Relaxed surfaces of Cs4TlBr6 (P4/mnc)

Miller indices refer to the conventional cell with roughly a = 9.9 Å, c = 10.0 Å. A slab's termination, or an adsorbate's site, needn't be the most stable one. Unless it was free, the lattice is the bulk crystal's, which may come from another functional.

A (001) slab (48 Br, 32 Cs and 8 Tl atoms, net moment 2 μB), relaxed in r2SCAN+rVV10 with the first 54 atoms held:
88
Lattice="9.5363 0 0 0 19.0728 0 0 0 35.3598" pbc="T T F"
Tl 0 0 12.935
Br 2.968 1.155 12.935
Br 8.381 2.968 12.935
Br 1.155 6.568 12.936
Br 6.568 8.381 12.935
Tl 0 9.536 12.935
Br 2.968 10.691 12.935
Br 8.381 12.505 12.935
Br 1.155 16.105 12.936
Br 6.568 17.918 12.935
Br 4.766 4.771 14.791
Br 4.766 14.307 14.791
Cs 6.214 1.448 15.307
Cs 1.446 3.321 15.309
Cs 8.088 6.215 15.307
Cs 3.32 8.091 15.309
Cs 6.214 10.985 15.307
Cs 1.446 12.857 15.309
Cs 8.088 15.751 15.307
Cs 3.32 17.627 15.309
Br 9.534 -0.002 15.825
Br 9.534 9.535 15.825
Br 3.613 1.801 17.68
Br 7.737 3.614 17.68
Tl 4.768 4.769 17.68
Br 1.8 5.924 17.68
Br 5.923 7.737 17.679
Br 3.613 11.337 17.68
Br 7.737 13.15 17.68
Tl 4.768 14.306 17.68
Br 1.8 15.461 17.68
Br 5.923 17.274 17.679
Br 0.002 0.004 19.535
Br 0.002 9.54 19.535
Cs 6.216 1.447 20.051
Cs 1.448 3.323 20.053
Cs 8.09 6.218 20.051
Cs 3.322 8.09 20.053
Cs 6.216 10.984 20.051
Cs 1.448 12.86 20.053
Cs 8.09 15.754 20.051
Cs 3.322 17.626 20.053
Br 4.77 4.767 20.569
Br 4.77 14.304 20.569
Tl 0 0.002 22.425
Br 2.968 1.157 22.425
Br 8.381 2.97 22.424
Br 1.155 6.57 22.425
Br 6.568 8.383 22.425
Tl 0 9.538 22.425
Br 2.968 10.693 22.425
Br 8.381 12.506 22.424
Br 1.155 16.106 22.425
Br 6.568 17.92 22.425
Br 7.286 13.44 8.032
Br 2.243 15.161 8.024
Br 3.893 11.716 8.083
Br 5.635 16.882 8.08
Tl 4.763 14.3 8.464
Br 0.038 0.324 9.813
Br 9.49 9.21 9.812
Br 4.765 4.77 9.927
Cs 1.357 12.631 10.411
Cs 8.171 15.974 10.415
Cs 6.201 1.499 10.56
Cs 3.325 8.041 10.551
Cs 6.336 11.051 10.571
Cs 3.189 17.557 10.562
Cs 1.663 3.458 10.768
Cs 7.871 6.078 10.77
Br 4.76 14.303 11.157
Br 4.777 4.771 24.203
Cs 1.666 12.998 24.589
Cs 7.873 15.615 24.59
Cs 6.348 1.517 24.798
Cs 3.2 8.025 24.789
Cs 6.211 11.035 24.808
Cs 3.336 17.573 24.799
Cs 1.364 3.098 24.946
Cs 8.181 6.445 24.95
Br 4.771 14.305 25.439
Br 0.046 9.865 25.548
Br 9.499 18.749 25.547
Tl 4.773 4.775 26.896
Br 3.902 2.194 27.281
Br 7.294 3.914 27.334
Br 2.25 5.634 27.326
Br 5.642 7.357 27.278

A (211) slab (48 Br, 32 Cs and 8 Tl atoms), relaxed in r2SCAN+rVV10 with the first 40 atoms held:
88
Lattice="13.4546 0 0 -0.0665 16.4892 0 0 0 31.9506" pbc="T T F"
Cs 2.699 7.975 12.469
Br 8.797 1.701 12.847
Br 8.764 9.944 12.843
Cs 6.078 4.148 12.884
Br 0.786 14.812 13.033
Cs 10.722 15.143 13.232
Cs 0.649 11.315 13.649
Br 4.623 10.649 13.762
Tl 6.761 0.028 14.03
Tl 6.727 8.273 14.03
Br 8.831 5.897 14.299
Cs 12.806 5.231 14.412
Cs 2.733 1.402 14.828
Br 12.669 1.734 15.027
Br 4.691 6.602 15.217
Cs 7.376 12.397 15.176
Br 4.658 14.844 15.214
Cs 10.755 8.571 15.591
Br 11.351 12.071 15.767
Br 5.942 2.409 15.981
Br 0.819 8.649 15.97
Br 8.798 15.477 16.184
Cs 9.46 2.488 16.359
Br 2.07 4.457 16.733
Br 2.036 12.704 16.737
Cs 12.772 15.15 16.774
Br 7.546 9.325 16.923
Cs 4.028 9.656 17.122
Cs 7.41 5.828 17.539
Br 11.384 5.162 17.651
Tl 0.033 2.786 17.92
Tl 0 11.03 17.92
Br 2.137 0.41 18.189
Cs 6.045 16.233 18.302
Cs 9.427 12.405 18.718
Br 5.908 12.736 18.917
Br 11.451 1.115 19.107
Cs 0.682 6.91 19.066
Br 11.418 9.357 19.104
Cs 4.061 3.084 19.481
Br 0.244 3.528 8.323
Br 9.154 9.678 8.512
Cs 3.758 3 9.005
Br 1.712 6.989 9.037
Cs 12.746 9.798 8.975
Cs 9.317 13.022 9.104
Br 2.528 16.075 9.171
Br 7.056 4.004 9.422
Cs 7.91 0.73 9.692
Br 11.159 15.864 9.694
Tl 0.31 13.894 9.979
Tl 0.109 5.305 10.306
Cs 6.122 10.616 10.428
Br 2.338 11.088 10.39
Cs 9.138 6.755 10.543
Cs 0.245 1.267 11.216
Br 11.427 4.046 11.304
Br 5.829 7.328 11.342
Br 11.572 12.036 11.413
Br 12.6 7.578 11.751
Cs 3.914 14.003 11.792
Br 4.861 0.99 11.946
Br 7.447 14.182 11.891
Br 2.021 4.357 12.071
Br 4.74 6.702 19.879
Br 1.9 10.068 20.005
Br 12.701 13.366 20.06
Br 7.615 3.48 20.199
Cs 2.78 13.545 20.159
Br 8.577 15.511 20.538
Br 0.931 3.731 20.608
Br 8.788 7.013 20.646
Cs 6.516 9.792 20.734
Cs 11.077 4.303 21.407
Cs 0.638 0.442 21.523
Tl 6.651 5.753 21.644
Br 4.355 16.46 21.561
Tl 6.384 13.654 21.973
Cs 12.305 10.328 22.259
Br 8.989 11.683 22.257
Br 13.159 7.054 22.528
Br 4.166 11.473 22.78
Cs 10.831 14.525 22.848
Br 5.048 4.07 22.914
Cs 3.003 8.058 22.946
Cs 7.469 1.26 22.975
Br 11.06 1.38 23.438
Br 6.517 7.531 23.627

A (212) slab (96 Br, 64 Cs and 16 Tl atoms), relaxed in r2SCAN+rVV10 with the first 78 atoms held:
176
Lattice="21.324 0 0 -8.5263 25.5198 0 0 0 29.0666" pbc="T T F"
Cs -0.192 0.652 12.466
Cs 8.339 7.034 12.468
Cs -4.455 13.412 12.466
Cs 4.076 19.794 12.468
Br 17.057 7.852 12.603
Br 12.794 20.612 12.603
Br 7.492 10.46 12.728
Br 3.228 23.22 12.728
Cs 4.913 0.958 12.806
Br 14.921 4.125 12.778
Cs 13.441 7.339 12.806
Cs 0.65 13.718 12.806
Br 10.658 16.884 12.778
Cs 9.178 20.098 12.806
Br 19.42 4.273 12.943
Tl 10.663 10.657 12.947
Br 15.157 17.033 12.943
Tl 6.4 23.417 12.947
Br 6.169 4.281 12.952
Br 1.906 17.041 12.952
Cs 12.148 1.215 13.089
Br 10.668 4.429 13.117
Cs -0.648 7.595 13.089
Cs 7.885 13.975 13.089
Br 6.405 17.189 13.117
Cs -4.911 20.355 13.089
Br 13.834 10.853 13.167
Br 9.571 23.613 13.167
Br 8.532 0.702 13.292
Br 4.269 13.462 13.292
Cs 17.25 1.519 13.427
Cs 4.457 7.901 13.429
Cs 12.986 14.279 13.427
Cs 0.194 20.661 13.429
Br -1.837 11.387 13.76
Br -6.1 24.147 13.76
Br 2.131 2.895 14.186
Br -2.132 15.655 14.186
Tl 17.059 5.702 14.533
Tl 12.796 18.462 14.533
Br 10.664 8.51 14.881
Br 6.401 21.27 14.881
Br 14.632 0.017 15.306
Br 10.369 12.777 15.306
Cs 8.338 3.504 15.638
Cs 16.869 9.885 15.64
Cs 4.075 16.263 15.638
Cs 12.606 22.645 15.64
Br 4.262 10.703 15.774
Br -0.001 23.463 15.774
Br 20.284 0.551 15.9
Br 2.127 6.976 15.949
Br 16.021 13.311 15.9
Br -2.137 19.736 15.949
Cs 13.443 3.809 15.977
Cs 0.646 10.19 15.978
Cs 9.18 16.569 15.977
Cs -3.617 22.95 15.978
Tl 2.132 0.748 16.119
Br 6.626 7.124 16.115
Br 14.699 7.132 16.124
Tl -2.131 13.508 16.119
Br 2.362 19.884 16.115
Br 10.436 19.892 16.124
Br 5.303 0.944 16.338
Cs -0.646 4.066 16.26
Br -2.126 7.28 16.289
Cs 7.882 10.447 16.261
Br 1.04 13.704 16.338
Cs -4.909 16.826 16.26
Br -6.389 20.04 16.289
Cs 3.618 23.207 16.261
Br 17.062 3.553 16.464
Br 12.799 16.313 16.464
Cs 4.455 4.37 16.599
Cs 12.986 10.752 16.601
Cs 0.192 17.13 16.599
Cs 8.723 23.512 16.601
Tl 0.012 0.484 8.155
Br 10.188 14.321 8.885
Br 14.876 1.955 9.166
Cs 8.319 10.862 9.195
Br 14.288 7.211 9.305
Br 10.124 19.96 9.338
Cs 3.992 23.524 9.253
Br 8.621 4.917 9.508
Br -0.942 7.523 9.485
Br -5.164 20.184 9.497
Cs 4.994 4.493 9.626
Cs 13.769 10.804 9.55
Cs 0.66 17.255 9.637
Br 4.391 17.616 9.645
Cs 9.397 23.419 9.55
Br 6.532 1.227 9.687
Tl 2.095 8.157 9.7
Tl -2.162 20.85 9.744
Br 10.761 1.226 9.826
Br 18.955 1.481 9.774
Cs 12.266 4.463 9.779
Br 2.41 14.118 9.769
Cs -4.371 16.681 9.808
Cs 8.124 17.199 9.778
Br 2.289 1.658 9.929
Cs -0.141 4.188 9.854
Br 5.645 8.088 9.925
Br 6.383 14.115 9.929
Br 1.434 20.839 9.927
Br 12.838 23.668 9.853
Cs -5.077 23.776 9.938
Cs 17.011 5.201 10.042
Cs -1.098 11.069 9.973
Br 14.362 14.359 10.064
Cs 12.888 17.903 10.091
Br -1.703 14.503 10.156
Cs 4.46 11.295 10.561
Cs 0.172 24.067 10.57
Br 17.004 10.291 10.706
Br 6.567 21.537 10.738
Br 10.843 8.829 10.752
Br 10.613 12.649 11.165
Br 6.418 25.449 11.158
Tl 8.565 2.723 11.26
Tl 4.294 15.498 11.356
Br 2.286 5.902 11.56
Br -2.013 18.62 11.586
Br 1.684 10.057 12.177
Br -2.553 22.794 12.244
Br 11.084 1.37 16.823
Br 6.848 14.107 16.89
Br 10.544 5.544 17.48
Br 6.246 18.263 17.507
Tl 4.238 8.666 17.71
Tl -0.033 21.441 17.807
Br -2.082 11.516 17.902
Br -6.413 24.235 17.908
Br 1.965 2.627 18.328
Br -2.312 15.335 18.315
Br 12.852 13.873 18.361
Cs 8.359 0.097 18.497
Cs 4.071 12.869 18.505
Br 10.234 9.661 18.911
Cs 16.966 6.26 18.976
Br 15.494 9.805 19.003
Cs 12.845 18.963 19.024
Cs 13.608 0.388 19.129
Br 7.098 3.326 19.139
Br 2.149 10.049 19.137
Cs 9.63 13.095 19.094
Br 2.887 16.076 19.142
Br 6.242 22.506 19.138
Br 17.017 0.497 19.213
Cs 8.673 19.976 19.213
Br -2.23 22.938 19.24
Tl 10.693 3.315 19.322
Cs 0.406 6.967 19.289
Cs 12.902 7.484 19.259
Br 6.121 10.046 19.297
Cs -3.734 19.702 19.288
Br 10.9 22.683 19.293
Br 4.14 6.549 19.421
Cs 7.871 6.909 19.43
Tl 6.437 16.007 19.366
Cs 3.537 19.671 19.44
Br 1.999 22.937 19.38
Cs 20.459 0.745 19.517
Cs 16.087 13.36 19.516
Br 13.696 3.98 19.569
Br 9.473 16.642 19.581
Br -0.089 19.248 19.558
Br 19.731 4.204 19.728
Cs 4.54 0.64 19.814
Br 15.568 16.953 19.761
Cs 0.212 13.302 19.873
Br -6.344 22.21 19.901
Br -1.655 9.847 20.184
Tl 8.519 23.681 20.911

A (112) slab (72 Br, 48 Cs and 12 Tl atoms), relaxed in r2SCAN+rVV10 with the first 44 atoms held:
132
Lattice="16.4914 0 0 -0.0023 26.9729 0 0 0 28.8697" pbc="T T F"
Br 11.376 5.461 12.757
Br 3.13 8.026 12.757
Br 11.374 18.948 12.757
Br 3.129 21.512 12.757
Br 6.585 0 12.919
Br 6.584 13.486 12.919
Br 14.828 13.483 12.918
Br 14.826 26.97 12.918
Cs 7.965 3.373 13.257
Cs 16.21 10.114 13.257
Cs 7.963 16.86 13.257
Cs 16.208 23.6 13.257
Br 4.466 3.828 13.697
Br 12.712 9.659 13.697
Br 4.465 17.314 13.697
Br 12.71 23.146 13.697
Cs 1.39 1.326 14.435
Cs 1.391 5.418 14.433
Tl 5.514 6.744 14.435
Tl 13.76 6.744 14.435
Cs 9.638 8.069 14.437
Cs 9.639 12.162 14.435
Cs 1.389 14.812 14.435
Cs 1.39 18.905 14.433
Tl 5.513 20.23 14.435
Tl 13.759 20.23 14.435
Cs 9.637 21.555 14.437
Cs 9.637 25.648 14.435
Br 14.809 3.828 15.173
Br 6.563 9.659 15.173
Br 14.808 17.315 15.173
Br 6.562 23.146 15.173
Cs 11.311 3.374 15.613
Cs 3.064 10.114 15.613
Cs 11.31 16.86 15.613
Cs 3.063 23.6 15.613
Br 4.445 0.001 15.95
Br 12.693 0.004 15.952
Br 4.443 13.487 15.95
Br 12.692 13.49 15.952
Br 7.899 5.462 16.113
Br 16.145 8.026 16.113
Br 7.898 18.948 16.113
Br 16.144 21.512 16.113
Br 9.931 0.209 8.385
Br 9.93 13.695 8.385
Br 1.485 13.442 8.49
Br 1.484 26.929 8.49
Br 5.662 11.995 8.98
Br 5.661 25.481 8.98
Br 14.278 1.243 9.103
Br 14.277 14.73 9.103
Cs 2.37 10.143 9.421
Cs 2.369 23.629 9.421
Cs 10.37 3.477 9.65
Cs 10.369 16.964 9.65
Br 7.017 2.814 9.825
Br 7.016 16.3 9.825
Br 15.412 10.929 9.915
Br 15.411 24.415 9.915
Tl 7.95 13.248 10.325
Tl 7.949 26.735 10.325
Tl 16.285 0.093 10.555
Cs 4.51 5.372 10.597
Cs 12.434 8.164 10.641
Tl 16.284 13.58 10.555
Cs 4.509 18.859 10.597
Cs 12.433 21.651 10.641
Cs 4.105 1.202 10.691
Cs 12.25 12.338 10.741
Cs 4.104 14.688 10.691
Cs 12.249 25.824 10.741
Br 0.917 2.637 11.224
Br 9.35 10.525 11.242
Br 0.916 16.123 11.224
Br 9.349 24.012 11.242
Br 15.524 6.788 11.676
Br 15.523 20.274 11.676
Br 7.453 6.701 11.771
Cs 5.969 10.002 11.829
Br 7.452 20.188 11.771
Cs 5.968 23.488 11.829
Cs 14.053 3.435 11.851
Cs 14.052 16.921 11.851
Br 2.109 12.272 12.137
Br 2.108 25.758 12.137
Br 10.783 1.458 12.452
Br 10.782 14.944 12.452
Br 0.246 12.029 16.417
Br 0.245 25.516 16.417
Br 8.92 1.216 16.733
Br 8.918 14.702 16.733
Cs 5.06 3.485 17.041
Cs 13.467 10.052 17.019
Cs 5.059 16.972 17.041
Cs 13.466 23.539 17.019
Br 3.576 6.786 17.099
Br 3.575 20.272 17.099
Br 11.996 6.699 17.194
Br 11.995 20.186 17.194
Br 1.679 2.962 17.628
Br 10.111 10.85 17.646
Br 1.678 16.448 17.628
Br 10.11 24.337 17.646
Cs 15.27 1.15 18.129
Cs 15.269 14.636 18.129
Cs 15.086 5.323 18.229
Cs 6.924 12.286 18.179
Cs 15.085 18.81 18.229
Cs 6.922 25.772 18.179
Cs 6.519 8.115 18.272
Tl 11.235 13.394 18.315
Cs 6.517 21.601 18.272
Tl 11.234 26.88 18.315
Tl 3.079 0.239 18.545
Tl 3.078 13.726 18.545
Br 12.108 2.559 18.955
Br 4.011 10.673 19.045
Br 12.107 16.045 18.955
Br 4.01 24.16 19.045
Cs 0.659 10.01 19.219
Cs 0.657 23.496 19.219
Cs 8.659 3.344 19.449
Cs 8.657 16.831 19.449
Br 13.242 12.244 19.767
Br 13.241 25.73 19.767
Br 5.367 1.492 19.89
Br 5.366 14.979 19.89
Br 9.544 0.045 20.38
Br 9.542 13.531 20.38
Br 1.098 13.279 20.485
Br 1.097 26.765 20.485

A (110) slab (48 Br, 32 Cs and 8 Tl atoms), relaxed in r2SCAN+rVV10 with the first 40 atoms held:
88
Lattice="16.4914 0 0 -5.5687 15.5206 0 0 0 29.9095" pbc="T T F"
Cs 10.697 1.18 12.885
Cs 0.282 2.704 12.888
Cs 13.428 5.06 12.888
Cs 3.013 6.584 12.885
Cs -0.333 8.94 12.885
Cs 5.744 10.464 12.888
Cs 2.398 12.82 12.888
Cs 8.474 14.344 12.885
Br 3.781 3.144 13.343
Br 9.93 4.62 13.343
Br 9.242 10.904 13.343
Br -1.1 12.38 13.343
Cs 4.123 0.002 14.933
Cs 6.856 3.88 14.933
Cs 9.584 7.762 14.933
Cs -4.174 11.641 14.933
Br 13.363 2.204 14.976
Br 0.348 5.56 14.976
Br 2.333 9.965 14.976
Br 5.809 13.32 14.976
Br 1.07 1.519 16.262
Br 9.318 1.517 16.259
Tl 2.732 3.882 16.258
Tl 10.978 3.882 16.258
Br 4.395 6.245 16.255
Br 12.638 6.247 16.258
Br -1.712 9.278 16.259
Br 6.531 9.28 16.262
Tl -0.052 11.642 16.258
Tl 8.194 11.642 16.258
Br 1.608 14.007 16.258
Br 9.856 14.005 16.255
Br 5.117 2.204 17.541
Br 8.594 5.56 17.541
Br 10.578 9.965 17.541
Br -2.437 13.32 17.541
Cs 12.372 0.002 17.584
Cs -1.391 3.884 17.584
Cs 1.342 7.762 17.584
Cs 4.07 11.644 17.584
Cs -0.579 3.982 8.394
Cs 4.882 11.742 8.394
Br 12.671 5.36 9.141
Br 1.641 13.12 9.141
Br 3.326 5.494 9.288
Br 8.787 13.254 9.288
Br 2.097 1.994 9.635
Tl 5.257 7.689 9.61
Br 7.558 9.754 9.635
Tl 10.718 15.449 9.61
Tl 8.737 0.097 9.666
Tl -2.293 7.857 9.666
Br 9.263 3.146 9.963
Br -1.767 10.906 9.963
Cs 5.777 3.366 10.427
Cs 9.625 6.66 10.385
Cs 11.239 11.127 10.427
Cs -1.405 14.421 10.385
Br 14.215 1.751 10.748
Br 3.185 9.511 10.748
Br -0.188 6.017 11.098
Br 5.274 13.777 11.098
Br 6.473 6.651 12.201
Br -4.557 14.411 12.201
Br 6.965 0.583 12.254
Br 12.426 8.343 12.254
Br 1.9 4.476 18.843
Br 7.362 12.236 18.843
Br 11.804 3.275 18.932
Br 0.774 11.035 18.932
Cs 8.285 2.563 19.636
Cs -2.745 10.323 19.636
Cs 2.3 0.988 19.821
Cs 5.327 5.236 19.775
Cs 11.449 6.772 19.798
Cs 7.761 8.748 19.821
Cs 10.788 12.996 19.775
Cs 0.419 14.532 19.798
Br 15.107 0.861 19.86
Br -1.326 7.02 19.935
Br 4.077 8.621 19.86
Br 4.136 14.78 19.935
Br 5.268 2.085 21.384
Br 8.49 5.624 21.375
Br 10.73 9.846 21.384
Br -2.54 13.384 21.375
Cs 12.207 0.905 21.684
Cs 1.177 8.665 21.684

A (110) slab (48 Br, 32 Cs and 8 Tl atoms), relaxed in r2SCAN+rVV10 with the first 40 atoms held:
88
Lattice="16.4914 0 0 -5.5687 15.5206 0 0 0 29.9095" pbc="T T F"
Cs 10.697 1.18 12.885
Cs 0.282 2.704 12.888
Cs 13.428 5.06 12.888
Cs 3.013 6.584 12.885
Cs -0.333 8.94 12.885
Cs 5.744 10.464 12.888
Cs 2.398 12.82 12.888
Cs 8.474 14.344 12.885
Br 3.781 3.144 13.343
Br 9.93 4.62 13.343
Br 9.242 10.904 13.343
Br -1.1 12.38 13.343
Cs 4.123 0.002 14.933
Cs 6.856 3.88 14.933
Cs 9.584 7.762 14.933
Cs -4.174 11.641 14.933
Br 13.363 2.204 14.976
Br 0.348 5.56 14.976
Br 2.333 9.965 14.976
Br 5.809 13.32 14.976
Br 1.07 1.519 16.262
Br 9.318 1.517 16.259
Tl 2.732 3.882 16.258
Tl 10.978 3.882 16.258
Br 4.395 6.245 16.255
Br 12.638 6.247 16.258
Br -1.712 9.278 16.259
Br 6.531 9.28 16.262
Tl -0.052 11.642 16.258
Tl 8.194 11.642 16.258
Br 1.608 14.007 16.258
Br 9.856 14.005 16.255
Br 5.117 2.204 17.541
Br 8.594 5.56 17.541
Br 10.578 9.965 17.541
Br -2.437 13.32 17.541
Cs 12.372 0.002 17.584
Cs -1.391 3.884 17.584
Cs 1.342 7.762 17.584
Cs 4.07 11.644 17.584
Cs -0.053 3.849 8.451
Cs 5.409 11.609 8.451
Br 12.691 5.479 8.804
Br 1.661 13.239 8.804
Br 2.949 5.571 9.351
Tl 5.059 7.711 9.405
Br 8.41 13.332 9.351
Tl 10.521 15.471 9.405
Br 9.175 2.751 9.58
Br -1.856 10.511 9.58
Tl 8.478 0.016 9.756
Br 2.384 1.68 9.759
Tl -2.552 7.776 9.756
Br 7.846 9.44 9.759
Cs 5.472 3.372 10.249
Cs 10.934 11.133 10.249
Cs 9.49 6.388 10.315
Cs -1.54 14.148 10.315
Br 14.138 1.918 10.805
Br 3.108 9.678 10.805
Br -0.418 6.205 10.922
Br 5.043 13.965 10.922
Br 6.359 6.482 12.011
Br -4.671 14.242 12.011
Br 6.846 0.546 12.117
Br 12.307 8.306 12.117
Br 1.893 4.482 18.851
Br 7.354 12.243 18.851
Br 11.816 3.263 18.969
Br 0.786 11.023 18.969
Cs 8.298 2.559 19.636
Cs -2.732 10.319 19.636
Br 15.121 0.852 19.846
Cs 2.301 0.993 19.815
Cs 5.325 5.232 19.765
Cs 11.457 6.759 19.798
Br 4.091 8.612 19.846
Cs 7.763 8.754 19.815
Cs 10.786 12.992 19.765
Cs 0.427 14.52 19.798
Br -1.327 7.013 19.927
Br 4.135 14.773 19.927
Br 5.276 2.08 21.384
Br 8.484 5.629 21.374
Br 10.737 9.84 21.384
Br -2.546 13.39 21.374
Cs 12.225 0.88 21.677
Cs 1.195 8.641 21.677

A (102) slab (72 Br, 48 Cs and 12 Tl atoms), relaxed in r2SCAN+rVV10 with the first 48 atoms held:
132
Lattice="19.0728 0 0 9.5382 21.3029 0 0 0 28.6033" pbc="T T F"
Br 13.15 20.801 11.917
Br 22.687 20.801 11.917
Br 8.381 11.196 12.438
Br 17.918 11.196 12.438
Cs 3.322 6.185 12.594
Cs 12.858 6.185 12.594
Cs 12.857 16.839 12.595
Cs 22.393 16.839 12.595
Br 7.736 1.121 12.726
Br 17.272 1.121 12.726
Br 9.535 18.365 12.778
Br 19.071 18.365 12.778
Tl 4.767 2.155 13.24
Tl 14.304 2.155 13.24
Br 9.538 7.249 13.702
Br 19.075 7.249 13.702
Br 1.799 3.19 13.754
Br 11.336 3.19 13.754
Cs 6.216 8.775 13.885
Cs 15.752 8.775 13.885
Cs 15.751 19.429 13.886
Cs 25.288 19.429 13.886
Br 10.691 14.418 14.041
Br 20.228 14.418 14.041
Br 5.922 4.813 14.562
Br 15.459 4.813 14.562
Cs 10.982 10.453 14.719
Cs 20.518 10.453 14.719
Cs 10.985 21.107 14.72
Cs 20.521 21.107 14.72
Br 16.105 16.042 14.849
Br 25.641 16.042 14.849
Br 14.302 11.978 14.9
Br 23.838 11.978 14.9
Tl 9.536 17.076 15.364
Tl 19.073 17.076 15.364
Br 4.769 0.87 15.827
Br 14.306 0.87 15.827
Br 12.505 18.11 15.879
Br 22.041 18.11 15.879
Cs 8.089 2.396 16.008
Cs 17.625 2.396 16.008
Cs 8.088 13.045 16.007
Cs 17.624 13.045 16.007
Br 3.612 8.036 16.165
Br 13.149 8.036 16.165
Br 17.918 19.733 16.686
Br 27.454 19.733 16.686
Cs 12.937 7.911 8.389
Cs 22.473 7.911 8.389
Br 7.653 13.812 8.401
Br 17.19 13.812 8.401
Br 8.114 2.713 8.515
Br 17.651 2.713 8.515
Br 9.669 9.693 8.504
Br 19.206 9.693 8.504
Tl 14.487 15.224 8.675
Tl 24.023 15.224 8.675
Cs 12.385 18.89 8.695
Cs 21.922 18.89 8.695
Cs 6.439 0.016 9.618
Cs 15.976 0.016 9.618
Cs 6.233 11.003 9.75
Cs 15.769 11.003 9.75
Br 11.146 15.993 9.672
Br 20.682 15.993 9.672
Br 10.709 5.863 9.886
Br 20.246 5.863 9.886
Cs 10.886 12.621 10.287
Cs 20.422 12.621 10.287
Br 15.364 17.799 10.264
Br 24.9 17.799 10.264
Cs 1.282 1.981 10.428
Cs 10.818 1.981 10.428
Br 9.543 19.867 10.355
Br 19.08 19.867 10.355
Br 6.427 7.538 10.52
Br 15.963 7.538 10.52
Br 4.724 3.221 10.796
Br 14.26 3.221 10.796
Tl 9.513 8.426 11.051
Tl 19.05 8.426 11.051
Br 14.212 13.768 11.257
Br 23.748 13.768 11.257
Br 12.455 9.558 11.482
Br 21.991 9.558 11.482
Cs 7.992 4.573 11.616
Cs 17.529 4.573 11.616
Cs 8.025 15.236 11.563
Cs 17.562 15.236 11.562
Cs 3.257 3.996 17.042
Cs 12.794 3.996 17.042
Cs 12.76 14.656 16.987
Cs 22.296 14.656 16.987
Br 7.683 9.676 17.123
Br 17.219 9.676 17.123
Br 9.443 5.468 17.343
Br 18.98 5.468 17.343
Tl 14.279 10.802 17.552
Tl 23.815 10.802 17.552
Br 9.491 16.01 17.805
Br 19.028 16.01 17.805
Br 11.193 11.691 18.081
Br 20.73 11.691 18.081
Cs 15.585 17.25 18.176
Cs 25.121 17.25 18.176
Br 1.059 1.434 18.337
Br 10.595 1.434 18.337
Cs 6.117 6.612 18.32
Cs 15.653 6.612 18.32
Br 14.312 20.671 18.251
Br 23.848 20.671 18.251
Br 15.477 13.365 18.713
Br 25.013 13.365 18.713
Br 6.379 3.24 18.93
Br 15.915 3.24 18.93
Cs 11.002 8.229 18.857
Cs 20.538 8.229 18.857
Cs 11.209 19.216 18.986
Cs 20.746 19.216 18.986
Cs 7.618 0.343 19.908
Cs 17.154 0.343 19.908
Tl 9.72 4.01 19.926
Tl 19.256 4.01 19.926
Br 4.901 9.54 20.101
Br 14.438 9.54 20.101
Br 12.879 16.514 20.088
Br 22.416 16.515 20.088
Br 2.888 5.42 20.202
Br 12.424 5.42 20.202
Cs 8.171 11.325 20.215
Cs 17.707 11.325 20.215
